Relaxed structures from a DFT study of interstitial O near the interface of HfO2/SiO2 on Si(110)

They can include metastable forms and reference structures, such as a clean host or a free molecule. Learned potentials proposed many of the starting structures, and made any amorphous part.

A periodic cell (H4Hf34O131Si122, charge -2), relaxed in r2SCAN:
291
Lattice="10.8885 0 0 0 11.549 0 -0.6497 0.8591 35.8661" pbc="T T T"
Si 2.395 5.908 0.164
Si 2.585 9.93 0.185
Si 8.04 6.024 0.349
Si 1.18 7.981 0.291
Si 6.73 8 0.268
Si 7.899 10.081 0.329
Si 6.774 4.003 0.43
Si 6.497 0.43 0.536
Si 8.122 2.081 0.517
Si 2.567 2.191 0.513
Si 1.24 0.262 0.561
Si 1.096 4.001 0.552
Si 3.925 5.999 2.089
Si 5.313 7.941 2.189
Si 3.887 9.834 2.208
Si 5.356 4.103 2.334
Si 9.351 6.027 2.332
Si 10.745 7.963 2.288
Si 9.329 9.888 2.272
Si 5.186 0.236 2.419
Si 9.453 2.124 2.423
Si 3.933 2.211 2.41
Si 10.782 0.193 2.463
Si 10.695 4.093 2.466
Si 2.598 6.014 4.126
Si 1.198 7.923 4.223
Si 6.617 7.922 4.177
Si 2.584 9.82 4.203
Si 8.001 9.833 4.222
Si 1.254 0.205 4.323
Si 6.644 0.21 4.261
Si 7.996 2.142 4.266
Si 2.547 2.18 4.296
Si 1.214 4.114 4.322
Si 6.671 4.099 4.271
Si 8.014 6.03 4.253
Si 3.918 5.998 6.11
Si 5.285 7.911 6.115
Si 3.941 9.833 6.143
Si 5.289 0.217 6.173
Si 10.73 0.208 6.179
Si 9.374 2.145 6.192
Si 3.94 2.153 6.183
Si 5.293 4.081 6.17
Si 10.73 4.086 6.237
Si 9.368 6.01 6.175
Si 10.751 7.915 6.169
Si 9.362 9.828 6.162
Si 6.613 7.9 8.05
Si 1.23 0.202 8.053
Si 6.637 0.214 8.096
Si 2.58 2.139 8.098
Si 8.009 2.139 8.124
Si 6.644 4.062 8.094
Si 2.586 5.974 8.085
Si 7.996 5.997 8.076
Si 1.235 7.916 8.085
Si 2.594 9.834 8.088
Si 7.981 9.819 8.087
Si 1.215 4.059 8.16
Si 9.42 6.002 9.938
Si 10.702 11.728 9.893
Si 3.898 2.137 10.048
Si 9.409 2.123 10.036
Si 5.317 4.027 10.037
Si -0.132 7.926 9.993
Si 5.254 7.888 9.974
Si 9.35 9.819 10.006
Si 5.28 11.755 10.019
Si -0.158 4.075 10.091
Si 3.923 5.933 10.05
Si 3.917 9.829 10.059
Si 6.867 4.011 11.836
Si 8.092 5.992 11.829
Si 6.705 7.873 11.803
Si 1.124 11.718 11.778
Si 2.359 2.161 11.862
Si 1.248 7.869 11.901
Si 6.677 11.765 11.903
Si 8.129 2.046 12.013
Si 2.544 5.938 11.998
Si 2.538 9.84 12.006
Si 8.04 9.814 11.981
Si 1.027 4.065 12.149
Si 5.365 4.093 13.539
Si 3.824 2.335 13.603
Si 5.153 0.44 13.655
Si 5.389 7.993 13.706
Si -0.11 11.67 13.741
Si 4.064 6.003 13.807
Si 9.283 5.975 13.833
Si -0.065 7.753 13.815
Si 4.114 9.917 13.798
Si 9.494 9.653 13.892
Si 9.249 1.862 14.148
Si 10.445 3.97 14.182
O 1.273 11.769 14.687
H 5.838 0.755 14.911
H 8.29 6.199 14.92
O 6.377 8.272 14.98
O 3.263 2.783 15.117
O 5.613 3.945 15.203
O 0.859 7.749 15.2
O 3.489 5.47 15.286
O 8.762 9.267 15.321
O 8.252 1.43 15.402
O 3.88 9.683 15.415
O 0.259 4.215 15.67
Si 4.084 4.025 15.857
Si 7.274 9.176 15.982
O 6.845 10.746 16.062
Si 1.257 11.466 16.273
O 0.434 10.079 16.403
Si 7.625 0.521 16.634
Si 0.933 8.55 16.604
O 0.483 1.101 16.976
Si 3.458 9.852 16.954
O 2.691 11.286 16.981
Si -0.157 4.455 17.216
O 2.436 8.607 17.198
O 9.371 5.332 17.344
O 4.027 3.912 17.43
O 7.171 8.466 17.398
O 6.545 1.366 17.509
O 8.791 11.554 17.622
O -0.04 7.932 17.696
O 10.37 3.097 18
O 1.032 5.195 18.019
O 4.553 9.846 18.133
Si 0.45 1.873 18.384
O 7.025 5.843 18.626
Si 8.612 5.7 18.713
O 1.908 2.275 18.96
Si 6.52 1.749 19.103
O 8.97 7.272 19.154
O 7.307 3.115 19.337
Hf 6.826 7.863 19.254
Si 10.468 7.931 19.258
Hf 3.641 3.691 19.366
Hf 9.097 11.043 19.512
O -0.131 0.943 19.606
Si 1.217 5.462 19.64
O 4.997 2.006 19.693
O 4.774 7.803 19.691
Si 4.248 9.377 19.696
O 2.8 5.504 19.867
O 10.39 9.386 19.949
O 7.725 9.542 19.936
O 7.242 0.542 19.956
O 0.558 6.904 20.015
O 8.98 4.928 20.083
O 2.738 9.686 20.103
O 0.539 4.268 20.478
O 5.01 4.712 20.529
Hf 6.993 4.484 20.761
O 5.263 10.023 20.769
Hf 1.588 1.413 21.046
O 6.711 6.646 21.038
O 2.973 2.908 21.1
O 9.034 11.23 21.522
Hf 4.484 6.54 21.575
O 3.163 11.955 21.645
Hf 6.92 10.718 21.682
Hf 4.597 2.021 21.895
Hf 10.083 4.615 21.955
O 3.078 7.871 22.02
O 0.712 11.141 21.96
O 6.396 2.995 22.064
O 9.505 7.413 22.07
Hf 2.464 9.932 22.114
Hf 10.007 9.383 22.264
O 8.07 4.981 22.533
O 5.618 11.968 22.591
O 9.452 2.842 22.73
O 7.796 9.189 22.698
O 1.015 2.098 22.798
Hf 7.726 7.077 22.855
O 0.947 8.706 22.922
O 0.512 5.517 22.977
O 3.475 5.511 23.008
O 5.615 7.409 23.112
Hf 10.137 0.83 23.226
Hf 1.822 6.913 23.519
O 3.755 2.63 23.645
O 3.755 10.049 23.67
O 8.202 0.886 23.789
Hf 7.577 2.861 23.804
O 9.836 10.459 23.897
O 5.996 4.637 24.428
Hf 4.835 8.522 24.618
O 6.184 10.202 24.613
Hf 4.846 11.735 24.551
Hf 4.065 4.427 24.736
O 6.116 1.787 24.805
Hf 1.851 2.247 24.757
O 8.325 6.638 24.757
O 3.202 7.421 24.911
O 0.149 1.154 24.991
O 1.948 4.283 25.179
O 2.973 0.661 25.26
O 0.611 6.791 25.356
Hf 8.191 10.541 25.364
O 7.938 3.528 25.659
O 9.511 9.138 25.943
Hf 7.119 5.409 26.033
O 5.822 7.087 25.976
Hf 9.736 7.299 26.153
O 4.117 2.962 26.297
O 8.947 11.967 26.372
O 3.798 5.48 26.59
O 4.424 9.26 26.567
O 5.117 11.892 26.624
Hf 1.67 5.637 26.748
Hf 6.192 2.316 26.791
O 1.487 2.084 26.881
O 7.252 10.016 27.078
Hf -0.126 12.064 27.052
Hf 3.201 0.939 27.412
O 6.137 4.29 27.409
O 8.477 6.178 27.377
Hf 4.369 7.338 27.404
O 1.703 10.863 27.371
O 0.015 4.763 27.575
O 2.347 7.515 27.615
Hf 5.56 10.237 27.896
O -0.243 7.521 28.032
O 7.262 1.606 28.264
Hf 4.299 4.15 28.34
Hf 1.129 9.08 28.259
O 4.71 2.139 28.413
O 2.351 4.472 28.365
O 10.333 1.755 28.466
O -0.514 10.45 28.498
Hf 0.894 3.042 28.723
O 5.309 8.492 28.863
Hf 9.712 5.775 29
O 4.753 6.06 29.029
O 4.083 11.307 28.998
O 2.352 1.779 29.315
Si 7.445 1.236 29.809
O 8.17 4.762 29.784
O 8.153 11.329 29.816
Si 9.619 10.701 29.913
O 0.119 4.416 30.137
O 1.77 9.035 30.067
Hf 4.122 1.274 30.363
O 4.45 3.515 30.424
O 6.06 1.054 30.619
O 8.376 2.296 30.602
Hf 5.367 7.264 30.554
O 9.428 9.28 30.589
O 9.747 6.792 30.73
O 7.245 7.706 30.876
O -0.298 11.593 30.859
Si 8.118 3.818 31.082
Si 8.788 7.969 31.238
O 4.05 8.475 31.347
Si 2.463 8.607 31.469
O 0.418 2.443 31.694
Si -0.005 4.01 31.712
Si 5.127 4.178 31.748
O 4.921 5.757 31.816
O 6.721 3.896 31.882
O 1.842 7.175 31.94
Si -0.142 0.988 32.134
O 9.334 4.168 32.146
O 3.385 11.967 32.087
O 2.094 9.664 32.631
O 1.068 4.78 32.653
O 8.806 8.271 32.847
O 9.33 1.124 32.928
O 4.399 3.284 32.915
Si 2.394 11.191 33.077
Si 1.311 6.301 33.162
O 0.947 11.924 33.153
O -0.134 6.754 33.706
Si 9.553 7.714 34.127
Si 8.968 1.193 34.482
Si 4.334 3.165 34.501
O 2.295 6.453 34.48
O 2.828 11.044 34.681
O 8.135 2.531 34.91
O 8.174 11.378 34.897
O 2.789 3.142 34.987
O 8.508 6.85 35.017
H 5.171 8.804 34.951
O 10.204 8.912 35.025
O 5.019 1.787 35.051
O 5.071 4.502 35.083
O -0.536 1.312 35.276
H -0.496 4.66 35.282

A periodic cell (H4Hf34O131Si122), relaxed in r2SCAN:
291
Lattice="10.8885 0 0 0 11.549 0 -0.6497 0.8591 35.8661" pbc="T T T"
Si 2.391 5.898 0.094
Si 6.79 3.923 0.228
Si 8.027 5.998 0.179
Si 6.616 7.906 0.209
Si 2.584 9.917 0.234
Si 7.741 9.987 0.19
Si 1.078 0.161 0.308
Si 1.197 7.962 0.29
Si 8.132 1.985 0.412
Si 0.969 4.054 0.379
Si 6.444 0.389 0.458
Si 3.88 5.962 2.04
Si 9.295 9.892 2.108
Si 5.39 4.112 2.192
Si 9.332 5.985 2.202
Si 5.276 7.886 2.165
Si 10.695 7.948 2.221
Si 3.864 9.786 2.221
Si 10.761 0.217 2.328
Si 5.172 0.179 2.366
Si 9.408 2.121 2.359
Si 10.7 4.06 2.386
Si 4.132 2.207 2.671
Si 2.567 5.997 4.082
Si 8.003 6.016 4.15
Si 6.605 7.907 4.125
Si 7.994 9.819 4.099
Si 1.196 0.175 4.228
Si 6.639 0.21 4.234
Si 7.982 2.138 4.22
Si 6.652 4.081 4.215
Si 1.147 7.904 4.163
Si 2.539 9.798 4.18
Si 2.458 2.173 4.252
Si 1.161 4.124 4.282
Si 5.259 0.197 6.126
Si 10.698 0.202 6.114
Si 3.934 2.146 6.14
Si 5.266 4.084 6.113
Si 3.886 5.999 6.068
Si 9.327 5.999 6.11
Si 5.269 7.905 6.069
Si 10.713 7.905 6.115
Si 3.904 9.816 6.11
Si 9.323 9.827 6.081
Si 9.346 2.142 6.157
Si 10.695 4.083 6.205
Si 1.196 0.196 7.999
Si 2.557 5.978 8.05
Si 7.967 5.997 8.026
Si 1.195 7.916 8.042
Si 6.584 7.902 8.014
Si 7.957 9.818 8.027
Si 6.609 0.212 8.057
Si 2.539 2.138 8.051
Si 7.979 2.139 8.088
Si 1.183 4.066 8.128
Si 6.616 4.064 8.05
Si 2.562 9.829 8.057
Si 9.391 6.005 9.899
Si 5.229 7.897 9.947
Si 10.676 11.737 9.853
Si 3.872 2.146 10.007
Si 9.378 2.13 10.009
Si 5.286 4.04 9.997
Si 3.89 5.946 10.025
Si -0.159 7.927 9.962
Si 3.884 9.835 10.032
Si 9.325 9.826 9.958
Si 5.247 11.76 9.976
Si -0.183 4.08 10.068
Si 1.096 11.738 11.748
Si 2.342 2.176 11.839
Si 6.83 4.028 11.807
Si 8.07 6.002 11.8
Si 6.682 7.884 11.779
Si 1.219 7.878 11.879
Si 8.016 9.831 11.938
Si 6.643 11.778 11.861
Si 8.089 2.063 11.988
Si 2.525 5.95 11.991
Si 2.503 9.852 11.982
Si 1.003 4.078 12.134
Si 5.344 4.099 13.534
Si 5.129 0.442 13.624
Si 3.804 2.345 13.598
Si 5.372 8.008 13.691
Si -0.145 11.724 13.713
Si 4.048 6.011 13.815
Si 9.26 6.004 13.814
Si -0.092 7.789 13.8
Si 4.085 9.923 13.771
Si 9.475 9.697 13.856
Si 9.201 1.901 14.135
Si 10.419 3.998 14.178
O 1.224 11.88 14.672
H 5.858 0.724 14.863
H 8.255 6.226 14.892
O 6.362 8.337 14.954
O 3.25 2.789 15.119
O 5.601 3.946 15.2
O 0.824 7.802 15.195
O 3.482 5.475 15.298
O 8.743 9.338 15.293
O 8.228 1.471 15.415
O 3.865 9.685 15.394
O 0.234 4.233 15.672
Si 4.077 4.026 15.863
Si 7.263 9.228 15.96
O 6.834 10.792 16.115
Si 1.249 11.545 16.249
O 0.425 10.157 16.366
Si 0.906 8.626 16.583
Si 7.613 0.575 16.66
Si 3.439 9.905 16.924
O 2.7 11.351 16.919
O 0.509 1.155 17.029
Si -0.141 4.501 17.221
O 2.401 8.68 17.203
O 4.024 3.905 17.445
O 9.39 5.383 17.366
O 7.172 8.485 17.369
O 6.535 1.411 17.553
O -0.075 8.037 17.69
O 8.796 11.634 17.651
O 1.053 5.261 18.006
O 10.414 3.161 18.053
O 4.517 9.918 18.125
Si 0.485 1.929 18.431
Si 8.634 5.759 18.729
O 7.045 5.894 18.652
O 1.941 2.319 19.032
Si 6.519 1.805 19.142
O 8.983 7.333 19.182
Hf 6.85 7.938 19.225
Si 10.48 8.007 19.257
O 7.308 3.175 19.356
Hf 3.664 3.708 19.389
Hf 9.129 11.132 19.528
Si 1.254 5.543 19.617
O -0.1 1.007 19.662
O 4.774 7.905 19.697
Si 4.232 9.483 19.691
O 5.011 2.053 19.777
O 2.839 5.565 19.847
O 7.727 9.626 19.892
O 7.276 0.618 19.997
O 0.599 6.991 19.993
O 10.39 9.446 19.99
O 8.996 4.991 20.107
O 2.741 9.806 20.165
O 0.574 4.373 20.494
O 5.028 4.79 20.527
Hf 7.002 4.552 20.757
O 5.255 10.128 20.759
O 6.722 6.726 21.037
Hf 1.621 1.459 21.119
O 3.01 2.955 21.169
Hf 4.501 6.642 21.474
Hf 6.929 10.769 21.644
O 9.049 11.29 21.56
O 3.188 12.027 21.828
Hf 4.593 2.108 22.048
Hf 10.107 4.684 21.953
O 0.733 11.187 22.022
O 6.395 3.061 22.081
O 9.567 7.434 22.118
O 3.095 7.963 22.054
Hf 2.503 9.992 22.188
Hf 10.013 9.432 22.274
O 8.079 5.026 22.559
O 7.81 9.202 22.608
O 9.474 2.895 22.707
O 5.67 12 22.66
O 3.418 5.573 22.844
O 1.038 2.151 22.868
Hf 7.756 7.122 22.856
O 0.547 5.546 23.022
O 0.961 8.776 23.003
O 5.627 7.403 23.129
Hf 10.149 0.888 23.275
Hf 1.797 6.973 23.522
O 3.761 2.898 23.767
Hf 7.594 2.93 23.774
O 3.815 10.016 23.79
O 8.246 1.005 23.899
O 9.794 10.491 23.928
O 5.987 4.686 24.488
Hf 4.024 4.834 24.595
Hf 5.006 11.674 24.628
Hf 4.908 8.489 24.662
O 6.326 10.116 24.676
O 6.06 1.886 24.808
Hf 1.919 2.285 24.822
O 8.363 6.732 24.792
O 3.372 7.124 24.869
O 0.2 1.154 25.047
O 3.165 0.769 25.299
O 2.081 4.263 25.336
O 0.71 6.757 25.425
Hf 8.315 10.507 25.489
O 7.977 3.522 25.674
O 5.884 7.074 26.037
O 9.75 9.183 26.047
Hf 7.188 5.447 26.07
Hf 9.829 7.3 26.197
O 8.919 12.021 26.51
O 4.517 9.229 26.631
O 3.878 5.395 26.708
O 5.319 11.816 26.676
Hf 6.461 2.354 26.763
Hf 1.724 5.602 26.919
O 1.615 2.02 26.961
Hf -0.053 12.085 27.094
O 4.418 2.567 27.203
O 7.405 9.822 27.151
O 6.237 4.285 27.43
O 8.62 6.096 27.386
O 1.785 10.825 27.379
Hf 3.266 0.811 27.463
Hf 4.466 7.313 27.49
O 2.462 7.51 27.643
O 0.145 4.6 27.719
Hf 5.731 10.189 27.947
O -0.075 7.375 28.043
Hf 1.168 9.039 28.254
Hf 4.398 4.167 28.455
O -0.454 10.43 28.471
O -0.413 1.725 28.553
O 6.857 1.723 28.557
O 2.456 4.495 28.575
Hf 0.99 3.025 28.999
O 5.379 8.481 28.965
Hf 9.815 5.643 29.125
O 4.896 6.05 29.07
O 4.357 11.438 29.055
O 2.687 1.815 29.334
O 8.159 11.413 29.653
Si 9.545 10.622 29.818
O 8.205 4.74 29.869
Si 7.387 1.237 29.99
O 1.861 9.102 30.039
O 9.051 9.169 30.216
O 4.766 3.302 30.33
O 0.123 4.334 30.318
Hf 4.196 1.157 30.615
O 8.387 2.284 30.672
O 9.803 6.818 30.717
Hf 5.379 7.222 30.664
O 6.122 0.933 30.946
O -0.359 11.293 30.915
O 7.232 7.497 31.144
Si 8.204 3.811 31.186
Si 8.779 7.942 31.2
O 0.425 2.224 31.361
O 4.081 8.481 31.413
Si 2.485 8.607 31.459
Si 5.22 4.063 31.735
O 4.832 5.604 31.75
O 1.845 7.177 31.823
O 6.801 3.905 32.004
Si -0.146 0.845 32.066
Si 0.099 3.75 32.064
O 9.395 4.105 32.245
O 3.409 11.819 32.178
O 1.304 4.795 32.514
O 9.056 8.478 32.711
O 2.047 9.585 32.661
O 9.32 0.976 32.845
O 4.389 3.103 32.788
Si 1.35 6.299 33.062
Si 2.362 11.083 33.149
O 0.959 11.879 33.131
O -0.134 6.688 33.585
O 0.228 2.981 33.682
Si 9.624 7.747 34.007
Si 8.849 0.899 34.37
Si 4.245 3.078 34.401
O 2.303 6.53 34.403
O 7.75 11.256 34.592
O 2.832 10.965 34.718
O 8.418 6.978 34.785
O 8.288 2.338 34.919
O 2.707 3.093 34.871
O 5.014 4.417 34.938
H 5.024 8.697 34.919
O 4.918 1.722 34.998
Si 1.075 3.015 35.041
O -0.603 8.872 34.971
O 10.058 11.964 35.309
H 9.988 5.165 35.428

A periodic cell (H4Hf34O131Si122, charge -2), relaxed in r2SCAN:
291
Lattice="10.8885 0 0 0 11.549 0 -0.6497 0.8591 35.8661" pbc="T T T"
Si 2.382 5.849 0.12
Si 6.678 7.845 0.228
Si 2.589 9.818 0.206
Si 7.808 9.933 0.237
Si 2.47 2.079 0.309
Si 6.784 3.849 0.301
Si 8.032 5.893 0.289
Si 1.158 7.898 0.287
Si 1.179 0.111 0.444
Si 6.457 0.31 0.448
Si 8.137 1.908 0.378
Si 1.06 3.934 0.426
Si 3.902 5.889 2.042
Si 5.318 3.966 2.207
Si 5.289 7.82 2.16
Si 3.889 9.73 2.197
Si 9.299 9.817 2.176
Si 5.145 0.163 2.34
Si 9.427 2.035 2.327
Si 3.833 2.101 2.266
Si 9.326 5.928 2.28
Si 10.7 7.883 2.253
Si 10.772 0.118 2.392
Si 10.685 4.001 2.374
Si 2.567 5.925 4.074
Si 6.605 7.838 4.131
Si 7.975 9.764 4.137
Si 6.611 0.142 4.184
Si 2.519 2.1 4.215
Si 7.976 2.064 4.185
Si 6.624 4.001 4.173
Si 7.979 5.93 4.193
Si 1.169 7.841 4.175
Si 2.555 9.741 4.165
Si 1.223 0.129 4.266
Si 1.179 4.027 4.254
Si 5.264 0.154 6.107
Si 3.91 2.086 6.111
Si 9.343 2.079 6.126
Si 5.266 4.011 6.097
Si 3.892 5.929 6.058
Si 9.334 5.934 6.119
Si 5.262 7.844 6.066
Si 10.716 7.846 6.116
Si 3.916 9.767 6.099
Si 9.329 9.765 6.092
Si 10.701 11.691 6.125
Si 10.702 4.016 6.178
Si 2.554 2.087 8.039
Si 6.614 4.009 8.032
Si 2.559 5.923 8.037
Si 7.969 5.941 8.027
Si 6.587 7.847 8.005
Si 1.202 7.862 8.036
Si 2.565 9.781 8.042
Si 7.956 9.767 8.028
Si 1.2 11.7 8.002
Si 6.609 11.712 8.035
Si 7.982 2.088 8.067
Si 1.187 4.007 8.106
Si 10.678 11.693 9.849
Si 9.392 5.96 9.895
Si 5.228 7.851 9.934
Si 3.869 2.102 9.998
Si 9.381 2.088 9.987
Si -0.179 4.036 10.047
Si 5.289 3.992 9.983
Si 3.892 5.897 10.01
Si -0.158 7.883 9.953
Si 3.886 9.792 10.016
Si 9.327 9.781 9.952
Si 5.25 11.718 9.958
Si 1.096 11.704 11.74
Si 2.347 2.139 11.835
Si 6.831 3.99 11.794
Si 8.071 5.966 11.792
Si 6.681 7.846 11.767
Si 6.646 11.741 11.843
Si 1.219 7.84 11.869
Si 8.014 9.794 11.927
Si 8.092 2.028 11.965
Si 2.528 5.913 11.976
Si 2.499 9.816 11.963
Si 1.006 4.042 12.115
Si 5.349 4.068 13.522
Si 5.129 0.408 13.6
Si 3.806 2.313 13.591
Si 5.371 7.984 13.674
Si 4.075 9.893 13.746
Si -0.149 11.699 13.699
Si 4.053 5.98 13.796
Si 9.261 5.981 13.802
Si -0.092 7.77 13.788
Si 9.47 9.674 13.839
Si 9.2 1.881 14.109
Si 10.422 3.975 14.154
O 1.219 11.858 14.662
H 5.848 0.665 14.85
H 8.264 6.197 14.888
O 6.355 8.334 14.939
O 3.258 2.757 15.118
O 5.606 3.92 15.191
O 0.82 7.804 15.189
O 3.484 5.447 15.283
O 8.742 9.322 15.284
O 8.218 1.467 15.391
O 3.85 9.672 15.374
O 0.226 4.219 15.657
Si 4.082 4.002 15.85
Si 7.26 9.219 15.945
O 6.839 10.784 16.114
Si 1.245 11.543 16.24
O 0.416 10.16 16.379
Si 7.611 0.578 16.642
Si 0.898 8.626 16.576
Si 3.434 9.9 16.903
O 2.698 11.348 16.904
O 0.519 1.168 17.012
Si -0.156 4.5 17.201
O 2.394 8.679 17.196
O 9.375 5.384 17.344
O 7.162 8.473 17.35
O 4.028 3.896 17.433
O 6.529 1.417 17.531
O 8.801 11.656 17.631
O -0.081 8.03 17.68
O 10.402 3.162 18.038
O 1.033 5.267 17.984
O 4.516 9.921 18.1
Si 0.485 1.939 18.416
O 7.033 5.908 18.627
Si 8.62 5.77 18.705
O 1.937 2.338 19.016
Si 6.51 1.823 19.118
O 8.972 7.342 19.164
Hf 6.841 7.954 19.213
Si 10.469 8.013 19.247
O 7.291 3.2 19.324
Hf 3.66 3.719 19.377
Hf 9.126 11.145 19.508
O -0.097 1.014 19.644
Si 1.24 5.544 19.596
O 4.766 7.926 19.686
Si 4.228 9.504 19.672
O 5.005 2.065 19.756
O 2.824 5.572 19.816
O 7.722 9.651 19.847
O 7.277 0.644 19.972
O 0.584 6.99 19.98
O 10.387 9.458 19.966
O 8.987 5.002 20.082
O 2.738 9.832 20.145
O 0.563 4.372 20.471
O 5.018 4.813 20.509
Hf 6.991 4.571 20.738
O 5.257 10.161 20.725
O 6.717 6.738 21.007
Hf 1.608 1.482 21.116
O 3.004 2.974 21.156
Hf 4.495 6.666 21.47
O 9.042 11.315 21.534
Hf 6.923 10.803 21.623
O 3.181 12.049 21.802
Hf 10.101 4.709 21.933
Hf 4.586 2.129 22.045
O 3.085 7.989 22.028
O 0.722 11.204 22.013
O 6.39 3.085 22.058
O 9.566 7.465 22.093
Hf 2.502 10.016 22.176
Hf 10.007 9.464 22.259
O 8.075 5.056 22.537
O 7.79 9.22 22.544
O 5.671 12.026 22.647
O 9.48 2.93 22.691
O 3.411 5.599 22.829
Hf 7.751 7.155 22.829
O 1.035 2.16 22.867
O 0.548 5.572 22.986
O 0.956 8.807 22.991
O 5.621 7.436 23.092
Hf 10.139 0.913 23.285
Hf 1.787 7.002 23.513
O 3.768 2.912 23.753
Hf 7.589 2.981 23.765
O 3.83 10.054 23.751
O 8.246 1.06 23.881
O 9.743 10.505 23.909
O 5.985 4.73 24.444
Hf 4.02 4.85 24.582
Hf 4.914 8.526 24.64
Hf 5.031 11.713 24.635
O 6.348 10.142 24.663
O 6.075 1.927 24.801
Hf 1.916 2.286 24.837
O 8.342 6.828 24.759
O 3.367 7.168 24.844
O 0.191 1.155 25.05
O 3.189 0.787 25.285
O 2.066 4.281 25.29
O 0.688 6.804 25.38
Hf 8.315 10.529 25.54
O 7.985 3.587 25.647
O 5.857 7.123 26.009
Hf 7.166 5.507 26.051
O 9.805 9.279 26.084
Hf 9.827 7.376 26.175
O 8.899 12.067 26.519
O 4.492 9.286 26.573
O 3.871 5.416 26.662
O 5.365 11.856 26.669
Hf 6.5 2.394 26.774
O 1.63 2.04 26.935
Hf 1.69 5.616 26.88
Hf -0.068 12.133 27.134
O 4.455 2.6 27.175
O 7.399 9.814 27.18
O 8.587 6.189 27.322
O 6.237 4.332 27.4
Hf 4.388 7.351 27.443
O 1.78 10.876 27.396
Hf 3.278 0.855 27.477
O 2.397 7.537 27.597
O 0.108 4.725 27.661
Hf 5.696 10.214 27.926
O -0.146 7.49 28.021
Hf 1.114 9.107 28.28
Hf 4.388 4.201 28.436
O -0.443 1.876 28.473
O 2.445 4.536 28.532
O 6.962 1.796 28.557
O -0.427 10.528 28.614
O 5.212 8.545 28.921
O 4.873 6.103 29.019
Hf 0.997 3.09 29.058
Hf 9.76 5.772 29.099
O 4.399 11.482 29.053
O 2.773 1.878 29.266
O 8.112 4.863 29.783
O 8.283 11.531 29.766
Si 7.472 1.345 30.023
O 1.853 9.061 30.037
Si 9.736 10.888 30.058
O 0.107 4.559 30.221
O 4.772 3.386 30.313
Hf 4.226 1.212 30.626
O 9.691 7.023 30.61
Hf 5.362 7.31 30.614
O 8.431 2.441 30.709
O 9.389 9.514 30.779
O 6.157 1.055 30.922
O 7.193 7.889 30.881
O -0.123 11.767 30.898
O 0.742 2.482 31.071
Si 8.189 3.993 31.145
Si 8.747 8.134 31.257
O 4.057 8.508 31.429
Si 2.455 8.616 31.483
Si 5.224 4.141 31.722
O 4.851 5.689 31.722
Si 0.06 3.844 31.925
O 1.853 7.174 31.876
O 6.803 4.021 31.992
O 9.395 4.471 32.087
Si -0.041 1.262 32.224
O 3.523 11.775 32.165
O 1.242 4.772 32.612
O 1.987 9.651 32.619
O 4.423 3.133 32.759
O 9.33 12.238 32.812
O 8.742 8.216 32.879
O -0.193 2.682 33.113
Si 1.353 6.282 33.11
Si 2.392 11.132 33.128
O 1.117 12.077 33.146
O -0.111 6.729 33.62
Si 9.56 7.636 34.104
Si 8.911 0.898 34.327
Si 4.328 3.043 34.378
O 2.322 6.498 34.439
O 2.849 10.896 34.704
O 7.939 11.174 34.718
O 8.173 2.297 34.813
O 2.786 3.058 34.848
O 4.991 1.667 34.945
O 5.098 4.378 34.917
H 5.099 8.639 34.927
O 8.54 6.741 34.996
O 10.195 8.833 35.014
H -0.575 4.654 35.189
O 10.182 12.293 35.302
